Relaxed structures from a DFT study of Pb on In's site in In2O3 (Ia-3)

They can include metastable forms and reference structures, such as a clean host or a free molecule. Learned potentials proposed many of the starting structures, and made any amorphous part.

A periodic cell (In63O96Pb, charge +1), relaxed in HSE06:
160
Lattice="-10.1395 0 10.1395 -10.1395 0 -10.1395 0 -10.1395 -10.1395" pbc="T T T"
O -8.943 -9.02 -16.773
O -11.704 -8.946 -16.339
In -10.133 -7.597 -15.546
In -7.605 -9.797 -15.209
O -13.643 -8.941 -14.097
O -9.024 -8.574 -14.015
O -11.257 -6.636 -14.014
O -6.267 -9.02 -13.645
In -12.674 -7.605 -12.671
In -7.61 -7.602 -12.675
In -10.478 -5.075 -12.675
O -11.332 -9.024 -11.704
O -8.943 -6.186 -11.702
O -8.568 -8.945 -11.252
O -14.094 -8.575 -11.335
O -3.951 -8.578 -11.319
O -6.178 -6.641 -11.337
O -11.704 -6.259 -11.254
O -11.257 -3.499 -11.334
In -10.14 -7.607 -10.48
In -12.675 -9.799 -10.139
Pb -2.535 -9.786 -10.139
In -7.607 -5.414 -10.141
In -12.675 -4.725 -10.139
In -15.209 -7.607 -9.799
In -5.093 -7.58 -9.783
In -10.116 -2.558 -9.805
O -16.781 -8.945 -9.026
O -6.619 -8.945 -9.02
O -1.12 -8.578 -8.96
O -13.645 -6.259 -9.024
O -3.502 -6.279 -9.022
O -8.568 -3.88 -9.021
O -11.716 -1.183 -9.031
O -11.256 -8.575 -8.943
O -9.023 -6.636 -8.943
O -14.093 -3.499 -8.944
O -14.018 -9.024 -8.574
O -3.862 -9.035 -8.575
O -16.406 -6.186 -8.576
O -6.267 -6.178 -8.568
O -11.33 -3.932 -8.574
O -8.963 -1.122 -8.577
In -17.739 -7.602 -7.603
In -12.675 -7.605 -7.608
In -7.608 -7.603 -7.6
In -2.534 -7.581 -7.578
In -14.871 -5.075 -7.603
In -9.795 -5.069 -7.601
In -4.728 -5.061 -7.6
In -12.684 -2.554 -7.585
In -7.603 -2.535 -7.601
In -10.462 -0.012 -7.57
O -8.943 -9.025 -6.635
O -11.335 -6.18 -6.64
O -1.192 -6.183 -6.632
O -16.405 -3.955 -6.637
O -6.265 -3.953 -6.633
O -14.017 -1.112 -6.644
O -16.325 -8.574 -6.264
O -6.179 -8.575 -6.267
O -14.093 -6.636 -6.264
O -3.959 -6.633 -6.262
O -9.026 -3.5 -6.265
O -11.261 -1.569 -6.273
O -11.706 -8.941 -6.181
O -18.712 -6.264 -6.187
O -8.574 -6.263 -6.182
O -13.652 -3.878 -6.18
O -3.503 -3.875 -6.181
O -6.636 -1.193 -6.185
In -10.139 -7.604 -5.418
In -15.215 -2.536 -5.41
In -5.071 -2.535 -5.414
In -7.605 -9.795 -5.069
In -12.672 -5.411 -5.076
In -2.538 -5.411 -5.063
In -17.745 -4.727 -5.069
In -7.605 -4.724 -5.069
In -12.681 -0.341 -5.068
In -15.216 -7.597 -4.733
In -5.072 -7.604 -4.721
In -10.139 -2.535 -4.725
O -16.777 -6.264 -3.952
O -6.636 -6.263 -3.957
O -11.707 -3.875 -3.958
O -1.558 -3.878 -3.959
O -8.574 -1.193 -3.954
O -13.646 -8.946 -3.94
O -9.031 -8.575 -3.871
O -11.251 -6.633 -3.877
O -16.324 -3.506 -3.875
O -6.184 -3.5 -3.874
O -14.096 -1.564 -3.879
O -3.95 -1.57 -3.866
O -6.268 -9.025 -3.504
O -14.018 -6.183 -3.507
O -3.875 -6.18 -3.499
O -19.084 -3.955 -3.502
O -8.945 -3.953 -3.506
O -11.335 -1.115 -3.511
In -12.676 -7.581 -2.561
In -2.526 -2.554 -2.554
In -4.748 -0.012 -2.569
In -7.602 -7.603 -2.539
In -15.554 -5.066 -2.536
In -10.482 -5.061 -2.539
In -5.415 -5.069 -2.538
In -17.738 -2.539 -2.536
In -12.677 -2.535 -2.536
In -7.608 -2.535 -2.538
In -14.866 0 -2.534
In -9.798 0 -2.534
O -11.348 -9.035 -1.564
O -8.943 -6.178 -1.571
O -14.013 -3.959 -1.564
O -3.88 -3.933 -1.565
O -16.405 -1.114 -1.565
O -6.248 -1.122 -1.562
O -6.187 -6.636 -1.196
O -11.255 -3.51 -1.196
O -19.161 -1.566 -1.194
O -9.019 -1.566 -1.195
O -8.591 -8.945 -1.119
O -11.708 -6.279 -1.117
O -16.775 -3.878 -1.114
O -6.642 -3.88 -1.118
O -13.644 -1.197 -1.116
O -3.495 -1.183 -1.109
In -10.118 -7.58 -0.356
In -5.094 -2.558 -0.334
In -15.209 -2.535 -0.342
In -7.603 -5.414 0.002
In -12.675 -4.727 0
In -17.742 -0.342 0
In -7.607 -0.342 0.001
In -10.14 -2.535 0.342
O -8.575 -3.878 1.114
O -11.706 -1.197 1.117
O -9.032 -6.641 1.199
O -14.095 -3.51 1.196
O -16.33 -1.566 1.195
O -6.189 -1.566 1.195
O -11.336 -3.959 1.565
O -8.944 -1.114 1.566
In -9.795 -5.066 2.536
In -12.673 -2.535 2.537
In -7.612 -2.539 2.536
In -15.552 0 2.534
In -10.483 0 2.534
In -5.434 -0.013 2.547
O -14.015 -1.115 3.512
O -9.025 -3.506 3.876
O -11.254 -1.564 3.88
O -6.642 -1.199 3.958
In -12.669 -0.341 5.068
In -10.134 -2.536 5.41
O -8.568 -1.199 6.182
O -11.333 -1.112 6.645
In -9.776 -0.013 7.593

A periodic cell (In63O96Pb, charge +1), relaxed in DD-r2SCAN (23.2% exact exchange):
160
Lattice="-10.079 0 10.079 -10.079 0 -10.079 0 -10.079 -10.079" pbc="T T T"
O -8.887 -8.968 -16.673
O -11.634 -8.891 -16.238
In -10.073 -7.552 -15.452
In -7.56 -9.738 -15.118
O -13.561 -8.885 -14.016
O -8.974 -8.523 -13.929
O -11.187 -6.597 -13.928
O -6.232 -8.968 -13.563
In -12.599 -7.559 -12.595
In -7.566 -7.556 -12.6
In -10.415 -5.044 -12.599
O -11.267 -8.972 -11.634
O -8.888 -6.146 -11.633
O -14.013 -8.523 -11.269
O -3.93 -8.529 -11.253
O -6.138 -6.601 -11.273
O -11.188 -3.477 -11.269
O -8.517 -8.889 -11.182
O -11.635 -6.223 -11.184
In -10.08 -7.561 -10.416
In -12.599 -9.74 -10.078
Pb -2.52 -9.73 -10.078
In -7.562 -5.38 -10.081
In -12.599 -4.697 -10.078
In -15.119 -7.561 -9.74
In -5.062 -7.535 -9.726
In -10.056 -2.542 -9.747
O -16.682 -8.889 -8.975
O -6.58 -8.89 -8.97
O -13.564 -6.223 -8.973
O -3.48 -6.245 -8.972
O -8.516 -3.854 -8.97
O -11.646 -1.18 -8.979
O -11.186 -8.523 -8.887
O -1.111 -8.529 -8.904
O -8.972 -6.597 -8.888
O -14.011 -3.477 -8.888
O -13.932 -8.972 -8.523
O -3.837 -8.984 -8.523
O -16.31 -6.146 -8.524
O -6.232 -6.138 -8.517
O -11.264 -3.912 -8.522
O -8.906 -1.113 -8.526
In -17.633 -7.556 -7.557
In -12.6 -7.559 -7.562
In -7.562 -7.557 -7.554
In -14.783 -5.044 -7.558
In -9.737 -5.039 -7.556
In -4.701 -5.031 -7.554
In -7.557 -2.52 -7.556
In -2.518 -7.537 -7.534
In -12.607 -2.539 -7.539
In -10.399 -0.011 -7.525
O -8.887 -8.974 -6.595
O -11.27 -6.14 -6.6
O -1.187 -6.143 -6.592
O -16.31 -3.933 -6.598
O -6.23 -3.933 -6.593
O -13.93 -1.102 -6.605
O -16.225 -8.523 -6.228
O -6.139 -8.523 -6.232
O -14.012 -6.597 -6.229
O -3.939 -6.594 -6.227
O -8.975 -3.479 -6.23
O -11.19 -1.56 -6.237
O -11.637 -8.885 -6.141
O -18.6 -6.228 -6.146
O -8.523 -6.228 -6.143
O -13.57 -3.853 -6.14
O -3.482 -3.849 -6.141
O -6.597 -1.188 -6.145
In -10.078 -7.558 -5.385
In -15.124 -2.52 -5.377
In -5.041 -2.52 -5.381
In -7.56 -9.736 -5.039
In -12.597 -5.378 -5.045
In -2.523 -5.378 -5.033
In -17.639 -4.698 -5.039
In -7.56 -4.697 -5.039
In -12.605 -0.338 -5.037
In -15.125 -7.552 -4.705
In -5.041 -7.558 -4.693
In -10.079 -2.52 -4.697
O -13.565 -8.891 -3.919
O -11.181 -6.594 -3.851
O -16.677 -6.228 -3.932
O -6.597 -6.228 -3.935
O -1.549 -3.853 -3.938
O -11.638 -3.849 -3.937
O -14.015 -1.555 -3.854
O -8.522 -1.188 -3.933
O -8.981 -8.523 -3.846
O -16.224 -3.484 -3.85
O -6.144 -3.479 -3.848
O -3.93 -1.56 -3.841
O -6.233 -8.974 -3.483
O -13.933 -6.143 -3.486
O -3.85 -6.14 -3.477
O -18.968 -3.933 -3.48
O -8.889 -3.933 -3.485
O -11.269 -1.105 -3.489
In -4.721 -0.011 -2.553
In -7.557 -7.557 -2.524
In -12.601 -7.537 -2.544
In -15.461 -5.035 -2.521
In -10.419 -5.031 -2.524
In -5.383 -5.039 -2.522
In -17.633 -2.523 -2.52
In -12.601 -2.52 -2.521
In -7.563 -2.52 -2.522
In -2.512 -2.539 -2.539
In -14.778 0 -2.519
In -9.74 0 -2.518
O -11.283 -8.984 -1.555
O -8.888 -6.138 -1.561
O -13.927 -3.938 -1.555
O -3.855 -3.912 -1.556
O -16.31 -1.104 -1.556
O -6.213 -1.113 -1.552
O -6.148 -6.597 -1.19
O -11.185 -3.488 -1.19
O -19.05 -1.557 -1.189
O -8.969 -1.557 -1.189
O -8.54 -8.89 -1.108
O -11.639 -6.245 -1.106
O -16.675 -3.852 -1.104
O -6.603 -3.854 -1.108
O -13.562 -1.192 -1.106
O -3.474 -1.18 -1.099
In -10.058 -7.535 -0.352
In -15.118 -2.52 -0.339
In -5.064 -2.542 -0.331
In -7.558 -5.38 0.003
In -12.599 -4.699 0.001
In -17.637 -0.339 0
In -7.562 -0.339 0.001
In -10.08 -2.52 0.34
O -8.524 -3.852 1.105
O -11.636 -1.192 1.108
O -8.981 -6.601 1.195
O -14.014 -3.488 1.191
O -16.23 -1.557 1.19
O -6.149 -1.557 1.19
O -11.271 -3.938 1.556
O -8.889 -1.104 1.557
In -9.737 -5.035 2.522
In -12.598 -2.52 2.522
In -7.566 -2.523 2.521
In -15.459 0 2.519
In -10.42 0 2.52
In -5.4 -0.012 2.532
O -13.929 -1.105 3.49
O -8.974 -3.484 3.851
O -11.184 -1.555 3.855
O -6.602 -1.193 3.938
In -12.594 -0.338 5.038
In -10.074 -2.52 5.378
O -8.518 -1.193 6.143
O -11.269 -1.102 6.606
In -9.72 -0.012 7.548

A periodic cell (In63O96Pb, charge +1), relaxed in r2SCAN:
160
Lattice="-10.1569 0 10.1569 -10.1569 0 -10.1569 0 -10.1569 -10.1569" pbc="T T T"
O -8.956 -9.036 -16.803
O -11.724 -8.961 -16.364
In -10.151 -7.61 -15.572
In -7.618 -9.813 -15.235
O -13.665 -8.956 -14.122
O -9.041 -8.587 -14.037
O -11.275 -6.649 -14.037
O -6.28 -9.036 -13.667
In -12.696 -7.618 -12.692
In -7.624 -7.614 -12.697
In -10.496 -5.083 -12.697
O -11.353 -9.04 -11.725
O -8.958 -6.195 -11.724
O -14.119 -8.588 -11.355
O -6.189 -6.653 -11.358
O -11.276 -3.504 -11.355
O -8.582 -8.959 -11.271
O -3.968 -8.588 -11.345
O -11.726 -6.271 -11.272
In -10.158 -7.619 -10.498
In -12.697 -9.815 -10.156
Pb -2.54 -9.806 -10.156
In -7.62 -5.423 -10.159
In -12.697 -4.733 -10.156
In -15.235 -7.62 -9.815
In -5.102 -7.592 -9.799
In -10.132 -2.564 -9.822
O -16.811 -8.959 -9.042
O -6.634 -8.96 -9.037
O -11.274 -8.588 -8.958
O -1.112 -8.588 -8.968
O -9.04 -6.649 -8.958
O -13.668 -6.271 -9.041
O -3.506 -6.289 -9.039
O -8.581 -3.886 -9.037
O -14.118 -3.504 -8.958
O -11.731 -1.195 -9.04
O -14.041 -9.04 -8.588
O -3.875 -9.043 -8.579
O -16.435 -6.195 -8.589
O -6.279 -6.186 -8.581
O -11.35 -3.943 -8.587
O -8.975 -1.123 -8.59
In -17.769 -7.614 -7.616
In -12.697 -7.618 -7.621
In -7.621 -7.616 -7.613
In -2.537 -7.594 -7.591
In -14.897 -5.083 -7.616
In -9.811 -5.078 -7.614
In -4.736 -5.07 -7.613
In -12.705 -2.56 -7.595
In -7.615 -2.54 -7.614
In -10.478 -0.012 -7.581
O -11.356 -6.19 -6.653
O -14.04 -1.114 -6.657
O -8.958 -9.042 -6.648
O -1.194 -6.191 -6.643
O -16.434 -3.962 -6.65
O -6.277 -3.962 -6.645
O -16.352 -8.587 -6.275
O -6.189 -8.587 -6.278
O -14.118 -6.649 -6.276
O -3.968 -6.646 -6.272
O -9.043 -3.504 -6.276
O -11.279 -1.574 -6.282
O -11.728 -8.956 -6.191
O -18.743 -6.275 -6.195
O -8.587 -6.275 -6.191
O -13.675 -3.885 -6.188
O -3.507 -3.88 -6.19
O -6.649 -1.195 -6.194
In -10.156 -7.617 -5.427
In -15.242 -2.54 -5.419
In -5.08 -2.54 -5.424
In -7.618 -9.811 -5.078
In -12.694 -5.421 -5.084
In -2.542 -5.421 -5.071
In -17.775 -4.734 -5.078
In -7.618 -4.732 -5.078
In -12.702 -0.342 -5.076
In -15.243 -7.61 -4.741
In -5.08 -7.617 -4.728
In -10.157 -2.54 -4.732
O -16.808 -6.275 -3.96
O -6.649 -6.275 -3.965
O -11.73 -3.88 -3.966
O -1.562 -3.885 -3.968
O -8.587 -1.195 -3.962
O -13.669 -8.961 -3.949
O -9.048 -8.587 -3.878
O -11.269 -6.645 -3.883
O -16.351 -3.51 -3.881
O -6.194 -3.504 -3.88
O -14.122 -1.568 -3.884
O -3.958 -1.575 -3.874
O -6.279 -9.041 -3.508
O -14.042 -6.191 -3.513
O -3.881 -6.19 -3.503
O -19.116 -3.962 -3.506
O -8.96 -3.962 -3.51
O -11.355 -1.115 -3.515
In -12.7 -7.594 -2.565
In -2.531 -2.56 -2.56
In -4.758 -0.012 -2.575
In -7.615 -7.616 -2.543
In -15.582 -5.074 -2.54
In -10.501 -5.07 -2.543
In -5.426 -5.078 -2.542
In -17.769 -2.542 -2.54
In -12.699 -2.539 -2.54
In -7.621 -2.54 -2.542
In -14.892 0 -2.538
In -9.815 0 -2.538
O -11.362 -9.043 -1.576
O -8.957 -6.186 -1.575
O -14.037 -3.966 -1.568
O -3.886 -3.943 -1.569
O -16.435 -1.115 -1.569
O -6.262 -1.123 -1.566
O -6.197 -6.649 -1.198
O -11.273 -3.513 -1.198
O -19.195 -1.57 -1.197
O -9.037 -1.57 -1.197
O -8.602 -8.96 -1.119
O -11.731 -6.289 -1.117
O -16.805 -3.883 -1.114
O -6.656 -3.886 -1.119
O -13.666 -1.2 -1.116
O -3.505 -1.195 -1.116
In -10.135 -7.592 -0.357
In -5.104 -2.564 -0.334
In -15.235 -2.539 -0.342
In -7.616 -5.423 0.003
In -12.697 -4.734 0.001
In -17.773 -0.343 0
In -7.621 -0.343 0.001
In -10.158 -2.539 0.343
O -8.588 -3.883 1.115
O -11.728 -1.2 1.118
O -9.048 -6.653 1.202
O -14.12 -3.513 1.199
O -16.357 -1.57 1.199
O -6.198 -1.57 1.198
O -11.356 -3.966 1.569
O -8.959 -1.115 1.57
In -9.812 -5.074 2.541
In -12.695 -2.539 2.541
In -7.625 -2.542 2.541
In -15.579 0 2.539
In -10.502 0 2.539
In -5.444 -0.013 2.553
O -14.038 -1.115 3.516
O -9.042 -3.51 3.882
O -11.272 -1.568 3.886
O -6.655 -1.201 3.967
In -12.691 -0.342 5.077
In -10.152 -2.54 5.42
O -8.581 -1.201 6.191
O -11.354 -1.113 6.658
In -9.792 -0.013 7.605
